Relaxed structures from a DFT study of Hf(OMe)4 adsorbed on bare Ru(0001)

They can include metastable forms and reference structures, such as a clean host or a free molecule. Learned potentials proposed many of the starting structures, and made any amorphous part.

A slab (C4H12HfO4Ru64), relaxed in r2SCAN+rVV10 with the first 32 atoms held:
85
Lattice="10.788 0 0 -5.394 9.3427 0 0 0 30" pbc="T T F"
Ru 0 1.557 5
Ru 2.697 1.557 5
Ru 5.394 1.557 5
Ru 8.091 1.557 5
Ru -1.349 3.893 5
Ru 1.349 3.893 5
Ru 4.045 3.893 5
Ru 6.743 3.893 5
Ru -2.697 6.229 5
Ru 0 6.229 5
Ru 2.697 6.229 5
Ru 5.394 6.229 5
Ru -4.045 8.564 5
Ru -1.349 8.564 5
Ru 1.349 8.564 5
Ru 4.045 8.564 5
Ru 1.349 0.779 7.126
Ru 4.045 0.779 7.126
Ru 6.743 0.779 7.126
Ru 9.44 0.779 7.126
Ru 0 3.114 7.126
Ru 2.697 3.114 7.126
Ru 5.394 3.114 7.126
Ru 8.091 3.114 7.126
Ru -1.349 5.45 7.126
Ru 1.349 5.45 7.126
Ru 4.045 5.45 7.126
Ru 6.743 5.45 7.126
Ru -2.697 7.786 7.126
Ru 0 7.786 7.126
Ru 2.697 7.786 7.126
Ru 5.394 7.786 7.126
Ru 5.412 1.556 9.233
Ru 4.05 3.889 9.242
Ru 6.749 3.886 9.244
Ru -2.682 6.208 9.194
Ru 2.703 6.23 9.245
Ru 5.403 6.226 9.246
Ru -4.045 8.57 9.229
Ru -1.336 8.568 9.247
Ru 8.101 1.547 9.264
Ru 0.012 1.556 9.251
Ru 2.702 1.554 9.261
Ru -1.335 3.879 9.255
Ru 1.359 3.89 9.257
Ru 0.007 6.231 9.257
Ru 1.348 8.556 9.258
Ru 4.05 8.559 9.252
Ru -2.742 7.709 11.238
Ru 6.779 0.799 11.293
Ru 9.435 0.774 11.296
Ru 4.096 0.867 11.324
Ru 0 3.13 11.294
Ru 5.432 3.146 11.279
Ru 8.092 3.11 11.297
Ru 2.688 3.156 11.292
Ru -1.353 5.43 11.288
Ru 1.356 5.441 11.293
Ru 4.048 5.459 11.295
Ru 6.751 5.459 11.292
Ru 2.714 7.785 11.299
Ru 5.392 7.759 11.295
Ru 1.343 0.759 11.374
Ru -0.01 7.773 11.377
O 1.502 0.542 13.502
O 4.205 0.989 13.474
O -0.304 7.774 13.492
Hf -2.253 8.571 13.638
H 3.045 2.691 13.789
H 4.818 2.915 13.888
H 10.288 0.438 14.026
C 3.992 2.227 14.116
H 1.598 7.281 14.125
H 1.186 9.009 14.24
H 0.293 2.001 14.325
C 0.436 0.915 14.352
C 0.795 7.99 14.357
H 3.947 2.078 15.202
O -2.844 7.679 15.232
H 0.658 0.595 15.376
H 0.475 7.841 15.395
H 6.31 6.523 15.707
H -2.897 5.792 16.044
C -3.461 6.73 16.055
H -3.51 7.096 17.085

A slab (C4H12HfO4Ru64), relaxed in r2SCAN+rVV10 with the first 32 atoms held:
85
Lattice="10.788 0 0 -5.394 9.3427 0 0 0 30" pbc="T T F"
Ru 0 1.557 5
Ru 2.697 1.557 5
Ru 5.394 1.557 5
Ru 8.091 1.557 5
Ru -1.349 3.893 5
Ru 1.349 3.893 5
Ru 4.045 3.893 5
Ru 6.743 3.893 5
Ru -2.697 6.229 5
Ru 0 6.229 5
Ru 2.697 6.229 5
Ru 5.394 6.229 5
Ru -4.045 8.564 5
Ru -1.349 8.564 5
Ru 1.349 8.564 5
Ru 4.045 8.564 5
Ru 1.349 0.779 7.126
Ru 4.045 0.779 7.126
Ru 6.743 0.779 7.126
Ru 9.44 0.779 7.126
Ru 0 3.114 7.126
Ru 2.697 3.114 7.126
Ru 5.394 3.114 7.126
Ru 8.091 3.114 7.126
Ru -1.349 5.45 7.126
Ru 1.349 5.45 7.126
Ru 4.045 5.45 7.126
Ru 6.743 5.45 7.126
Ru -2.697 7.786 7.126
Ru 0 7.786 7.126
Ru 2.697 7.786 7.126
Ru 5.394 7.786 7.126
Ru 0.018 1.555 9.246
Ru 5.394 1.557 9.248
Ru -1.336 3.885 9.25
Ru 1.359 3.879 9.246
Ru 4.054 3.879 9.247
Ru 6.749 3.886 9.247
Ru -2.688 6.226 9.247
Ru 2.705 6.222 9.229
Ru -4.029 8.565 9.247
Ru -1.348 8.565 9.248
Ru 1.358 8.559 9.231
Ru 4.056 8.56 9.229
Ru 8.1 1.549 9.252
Ru 2.706 1.552 9.29
Ru 0.011 6.225 9.252
Ru 5.4 6.225 9.251
Ru 6.774 0.786 11.276
Ru 9.418 0.784 11.277
Ru -0.03 3.132 11.289
Ru 5.437 3.135 11.291
Ru 8.095 3.104 11.293
Ru 6.743 5.45 11.293
Ru -1.337 5.452 11.293
Ru 1.333 5.466 11.277
Ru 4.073 5.469 11.278
Ru -2.694 7.738 11.291
Ru 0.01 7.755 11.277
Ru 2.701 7.784 11.281
Ru 5.391 7.752 11.279
Ru 1.267 0.723 11.381
Ru 4.136 0.727 11.378
Ru 2.704 3.213 11.381
O 1.001 0.583 13.556
O 4.405 0.57 13.553
O 2.7 3.515 13.556
Hf 2.706 1.553 13.835
H 6.414 0.412 13.991
H 9.772 0.448 13.962
H 1.814 5.327 13.989
H 3.597 5.326 13.967
H 0.115 8.219 13.963
H 5.274 8.249 13.99
C 2.709 4.744 14.248
C 0.063 9.28 14.246
C 5.327 9.316 14.247
H 5.278 0.022 15.323
H 0.093 0.087 15.324
H 2.722 4.548 15.325
O 2.711 1.548 15.758
C 2.714 1.54 17.153
H 2.103 0.716 17.535
H 3.732 1.418 17.537
H 2.309 2.478 17.546

The free adsorbate (C4H12HfO4), relaxed in r2SCAN+rVV10:
21
C4H12HfO4
Hf 0 -0.001 -0.002
C -0.831 -1.766 2.669
O -0.471 -1.017 1.553
H -0.219 -2.671 2.741
H -0.692 -1.184 3.586
H -1.882 -2.067 2.61
C 2.458 -1.521 -1.612
O 1.413 -0.891 -0.943
H 2.16 -1.787 -2.631
H 3.331 -0.863 -1.671
H 2.754 -2.437 -1.091
C 1.032 3.011 0.893
O 0.59 1.744 0.526
H 0.402 3.785 0.444
H 2.063 3.172 0.559
H 1.001 3.131 1.98
C -2.659 0.276 -1.949
O -1.531 0.159 -1.143
H -2.927 1.328 -2.089
H -2.478 -0.166 -2.934
H -3.513 -0.237 -1.495

A slab (C4H12HfO4Ru64), relaxed in rev-vdW-DF2 with the first 32 atoms held:
85
Lattice="10.8452 0 0 -5.4226 9.3922 0 0 0 30.159" pbc="T T F"
Ru 0 1.565 5.027
Ru 2.711 1.565 5.027
Ru 5.423 1.565 5.027
Ru 8.134 1.565 5.027
Ru -1.356 3.914 5.027
Ru 1.356 3.914 5.027
Ru 4.066 3.914 5.027
Ru 6.779 3.914 5.027
Ru -2.711 6.262 5.027
Ru 0 6.262 5.027
Ru 2.711 6.262 5.027
Ru 5.423 6.262 5.027
Ru -4.066 8.609 5.027
Ru -1.356 8.609 5.027
Ru 1.356 8.609 5.027
Ru 4.066 8.609 5.027
Ru 1.356 0.783 7.164
Ru 4.066 0.783 7.164
Ru 6.779 0.783 7.164
Ru 9.49 0.783 7.164
Ru 0 3.131 7.164
Ru 2.711 3.131 7.164
Ru 5.423 3.131 7.164
Ru 8.134 3.131 7.164
Ru -1.356 5.479 7.164
Ru 1.356 5.479 7.164
Ru 4.066 5.479 7.164
Ru 6.779 5.479 7.164
Ru -2.711 7.827 7.164
Ru 0 7.827 7.164
Ru 2.711 7.827 7.164
Ru 5.423 7.827 7.164
Ru -2.698 6.242 9.244
Ru 0.011 1.565 9.3
Ru 2.715 1.561 9.311
Ru 5.438 1.564 9.283
Ru 8.142 1.556 9.31
Ru -1.344 3.901 9.302
Ru 1.365 3.912 9.302
Ru 4.07 3.91 9.289
Ru 6.783 3.908 9.29
Ru 0.006 6.265 9.305
Ru 2.715 6.264 9.292
Ru 5.431 6.261 9.293
Ru -4.067 8.617 9.278
Ru -1.345 8.615 9.297
Ru 1.354 8.602 9.307
Ru 4.07 8.605 9.298
Ru 5.457 3.164 11.339
Ru -1.363 5.459 11.349
Ru -2.756 7.754 11.299
Ru 1.349 0.764 11.44
Ru 6.815 0.802 11.354
Ru 9.483 0.777 11.355
Ru 4.117 0.873 11.393
Ru -0.001 3.147 11.354
Ru 8.134 3.127 11.357
Ru 2.702 3.175 11.35
Ru 1.365 5.469 11.354
Ru 4.068 5.486 11.356
Ru 6.786 5.487 11.352
Ru -0.009 7.811 11.44
Ru 2.728 7.827 11.359
Ru 5.418 7.801 11.356
O 1.512 0.541 13.576
O 4.242 0.977 13.553
O -0.322 7.782 13.559
Hf -2.265 8.614 13.715
H 3.132 2.705 13.958
H 4.923 2.888 13.98
H 10.348 0.474 14.124
C 4.086 2.211 14.236
H 1.545 7.153 14.216
C 0.457 0.937 14.442
H 0.334 2.034 14.415
H 1.226 8.91 14.388
C 0.773 7.904 14.459
H 4.093 2.031 15.326
O -2.852 7.711 15.315
H 0.689 0.612 15.47
H 0.415 7.734 15.49
H 6.376 6.529 15.829
H -2.859 5.832 16.175
C -3.446 6.765 16.167
H -3.497 7.157 17.197

A slab (C4H12HfO4Ru64), relaxed in vdW-DF2 with the first 32 atoms held:
85
Lattice="11.1785 0 0 -5.5893 9.6809 0 0 0 31.086" pbc="T T F"
Ru 0 1.613 5.181
Ru 2.795 1.613 5.181
Ru 5.589 1.613 5.181
Ru 8.384 1.613 5.181
Ru -1.398 4.034 5.181
Ru 1.398 4.034 5.181
Ru 4.191 4.034 5.181
Ru 6.987 4.034 5.181
Ru -2.795 6.455 5.181
Ru 0 6.455 5.181
Ru 2.795 6.455 5.181
Ru 5.589 6.455 5.181
Ru -4.191 8.874 5.181
Ru -1.398 8.874 5.181
Ru 1.398 8.874 5.181
Ru 4.191 8.874 5.181
Ru 1.398 0.807 7.384
Ru 4.191 0.807 7.384
Ru 6.987 0.807 7.384
Ru 9.782 0.807 7.384
Ru 0 3.227 7.384
Ru 2.795 3.227 7.384
Ru 5.589 3.227 7.384
Ru 8.384 3.227 7.384
Ru -1.398 5.647 7.384
Ru 1.398 5.647 7.384
Ru 4.191 5.647 7.384
Ru 6.987 5.647 7.384
Ru -2.795 8.068 7.384
Ru 0 8.068 7.384
Ru 2.795 8.068 7.384
Ru 5.589 8.068 7.384
Ru -2.781 6.437 9.524
Ru 0.013 1.614 9.586
Ru 2.797 1.607 9.605
Ru 5.604 1.613 9.569
Ru 8.391 1.603 9.594
Ru -1.386 4.02 9.587
Ru 1.405 4.032 9.584
Ru 4.195 4.03 9.573
Ru 6.991 4.03 9.572
Ru 0.005 6.46 9.591
Ru 2.799 6.458 9.574
Ru 5.598 6.452 9.577
Ru -4.19 8.883 9.568
Ru -1.388 8.883 9.59
Ru 1.391 8.865 9.595
Ru 4.194 8.871 9.58
Ru 7.029 0.825 11.698
Ru 9.771 0.803 11.697
Ru -0.001 3.245 11.7
Ru 8.381 3.221 11.701
Ru 2.785 3.277 11.691
Ru 5.626 3.266 11.682
Ru -1.406 5.621 11.69
Ru 1.41 5.635 11.697
Ru 4.191 5.65 11.701
Ru 6.996 5.661 11.696
Ru -2.846 7.994 11.66
Ru 5.582 8.034 11.697
Ru 2.814 8.071 11.703
Ru 1.384 0.786 11.796
Ru 4.247 0.917 11.751
Ru -0.007 8.037 11.791
O 1.568 0.497 14.018
O 4.377 0.984 14.019
O -0.39 7.967 13.978
Hf -2.314 8.897 14.159
H 5.094 2.869 14.534
H 10.748 0.449 14.637
H 3.316 2.711 14.581
H 1.286 6.967 14.715
C 4.265 2.202 14.789
C 0.526 0.891 14.937
H 0.423 1.98 14.939
C 0.675 7.845 14.947
H 1.311 8.737 14.927
O -2.861 7.995 15.81
H 0.784 0.541 15.942
H 4.319 1.956 15.855
H 0.238 7.728 15.944
H -2.778 6.049 16.531
H 6.78 6.783 16.498
C -3.338 6.976 16.687
H -3.216 7.295 17.726
